Relaxed point defects in HgCd2Te2Se (Cmc21)

Each is one defect in a periodic cell, named by the atoms that it adds and removes. Nearby atoms may have rearranged, and its site needn't be the most stable one. Unless it was free, the lattice is the bulk crystal's, which may come from another functional.

Na in place of one Cd atom (Cd15Hg8NaSe8Te16, charge +1), loosely relaxed in r2SCAN+rVV10:
48
Lattice="0 -7.8029 7.4019 0 -7.8029 -7.4019 13.5234 0 0" pbc="T T T"
Se 0.438 -5.549 -4.886
Te 2.243 -10.293 -4.757
Te 9.207 -6.479 -4.753
Se 6.768 -10.443 -4.704
Te 4.43 -6.424 -4.62
Cd 8.923 -9.141 -3.884
Cd 11.483 -5.006 -3.909
Cd 4.733 -9.078 -3.803
Hg 6.827 -5.415 -3.699
Hg 13.32 -9.735 -3.473
Na 1.864 -7.349 -3.092
Te 2.513 -12.961 -1.167
Te 2.322 -5.055 -1.212
Te 11.279 -12.9 -1.107
Te 8.958 -9.031 -1.083
Te 11.382 -5.191 -1.082
Te 4.379 -9.059 -0.953
Se 0.035 -8.91 -1.008
Se 6.802 -5.128 -1.037
Te 4.473 -1.316 -0.99
Te 8.965 -1.264 -1.035
Se 6.785 -12.879 -0.93
Hg 0.149 -14.033 -0.257
Cd 11.422 -2.476 -0.331
Cd 8.937 -14.197 -0.16
Cd 11.365 -10.215 -0.207
Cd 8.963 -6.362 -0.182
Cd 4.605 -6.338 -0.202
Cd 2.007 -2.492 -0.181
Cd 2.024 -10.421 -0.062
Cd 4.766 -14.305 0.018
Hg 6.713 -10.299 0.009
Hg 6.754 -2.664 0.01
Hg 0.227 -6.135 0.163
Te 11.178 -2.753 2.51
Te 11.104 -10.192 2.598
Te 4.524 -6.459 2.619
Te 8.911 -6.491 2.639
Te 1.87 -11.193 2.703
Se 6.654 -10.597 2.673
Se 0.072 -6.689 2.729
Cd 11.374 -5.456 3.479
Cd 2.136 -5.219 3.454
Cd 8.679 -9.142 3.563
Hg 0.015 -9.308 3.671
Cd 4.936 -8.966 3.697
Hg 6.755 -5.091 3.817
Se 13.517 -8.863 6.346

Na in place of one Cd atom (Cd31Hg16NaSe16Te32, charge -1), relaxed in r2SCAN+rVV10:
96
Lattice="0 -15.6057 0 -13.5234 -7.8029 0 0 -7.8029 -14.8038" pbc="T T T"
Hg -6.767 -26.034 -14.775
Hg -0.038 -22.148 -14.787
Hg -6.774 -18.222 -14.784
Hg -0.002 -14.332 -14.791
Te -11.249 -25.973 -12.178
Te -9.013 -22.095 -12.163
Te -4.58 -22.138 -12.165
Te -8.978 -14.343 -12.17
Te -4.507 -14.328 -12.159
Te -2.272 -10.456 -12.166
Se -0.173 -6.674 -12.178
Se -6.749 -18.302 -12.119
Te -11.289 -18.212 -12.147
Te -2.233 -18.225 -12.144
Se -0.01 -14.377 -12.124
Se -6.769 -10.495 -12.109
Cd -8.905 -24.772 -11.29
Cd -11.399 -20.889 -11.282
Cd -2.194 -20.919 -11.292
Cd -8.881 -16.977 -11.296
Cd -4.617 -16.996 -11.284
Na -11.512 -13.145 -11.331
Cd -2.144 -13.109 -11.273
Cd -4.629 -9.201 -11.279
Hg -13.464 -24.705 -11.118
Hg -6.784 -20.786 -11.083
Hg -6.79 -13.029 -11.112
Hg -0.042 -9.089 -11.108
Te -9.007 -24.695 -8.458
Te -11.285 -20.796 -8.457
Te -2.237 -20.812 -8.461
Te -9.005 -16.89 -8.46
Te -4.519 -16.9 -8.459
Te -2.239 -12.997 -8.451
Te -4.525 -9.094 -8.457
Se -13.52 -24.635 -8.427
Se -6.764 -20.73 -8.41
Te -11.262 -12.983 -8.427
Se -6.76 -12.932 -8.425
Se -0.006 -9.02 -8.426
Cd -11.387 -25.948 -7.565
Cd -8.904 -22.028 -7.573
Cd -4.618 -22.022 -7.58
Cd -11.391 -18.115 -7.582
Cd -2.132 -18.135 -7.591
Cd -8.917 -14.204 -7.561
Cd -4.628 -14.224 -7.582
Cd -2.136 -10.316 -7.584
Hg -6.773 -18.219 -7.401
Hg -13.468 -14.299 -7.397
Hg 0.001 -14.34 -7.397
Hg -6.772 -10.432 -7.401
Te -9.009 -22.12 -4.753
Te -11.286 -18.226 -4.759
Te -2.246 -18.227 -4.769
Te -4.526 -14.325 -4.764
Te -2.246 -10.417 -4.766
Te -4.525 -6.521 -4.76
Se -6.76 -18.295 -4.727
Se -0.002 -14.389 -4.72
Te -8.997 -14.325 -4.738
Se -6.762 -10.491 -4.723
Te -11.281 -10.407 -4.743
Se -0.012 -6.59 -4.709
Cd -8.897 -17 -3.876
Cd -4.624 -16.998 -3.876
Cd -11.39 -13.092 -3.89
Cd -2.145 -13.092 -3.888
Cd -8.897 -9.192 -3.87
Cd -4.627 -9.194 -3.87
Cd -2.143 -5.292 -3.87
Cd -11.392 -20.896 -3.848
Hg -6.763 -20.794 -3.691
Hg -0.004 -16.897 -3.694
Hg -6.762 -12.991 -3.681
Hg -0.005 -9.086 -3.691
Te -8.997 -16.902 -1.066
Te -4.526 -16.9 -1.06
Te -11.289 -13 -1.065
Te -2.261 -12.988 -1.081
Te -9.013 -9.102 -1.06
Te -4.526 -9.095 -1.054
Te -2.25 -5.199 -1.059
Te -11.298 -20.802 -1.036
Se -6.77 -12.925 -1.013
Se -0.015 -9.029 -1.026
Se -6.767 -5.122 -1.027
Se -0.007 -1.243 -1.032
Cd -11.39 -18.105 -0.151
Cd -8.91 -14.229 -0.174
Cd -4.629 -14.223 -0.176
Cd -11.394 -10.329 -0.159
Cd -2.144 -10.326 -0.155
Cd -4.636 -6.419 -0.167
Cd -2.144 -2.524 -0.172
Cd -8.893 -6.429 -0.143
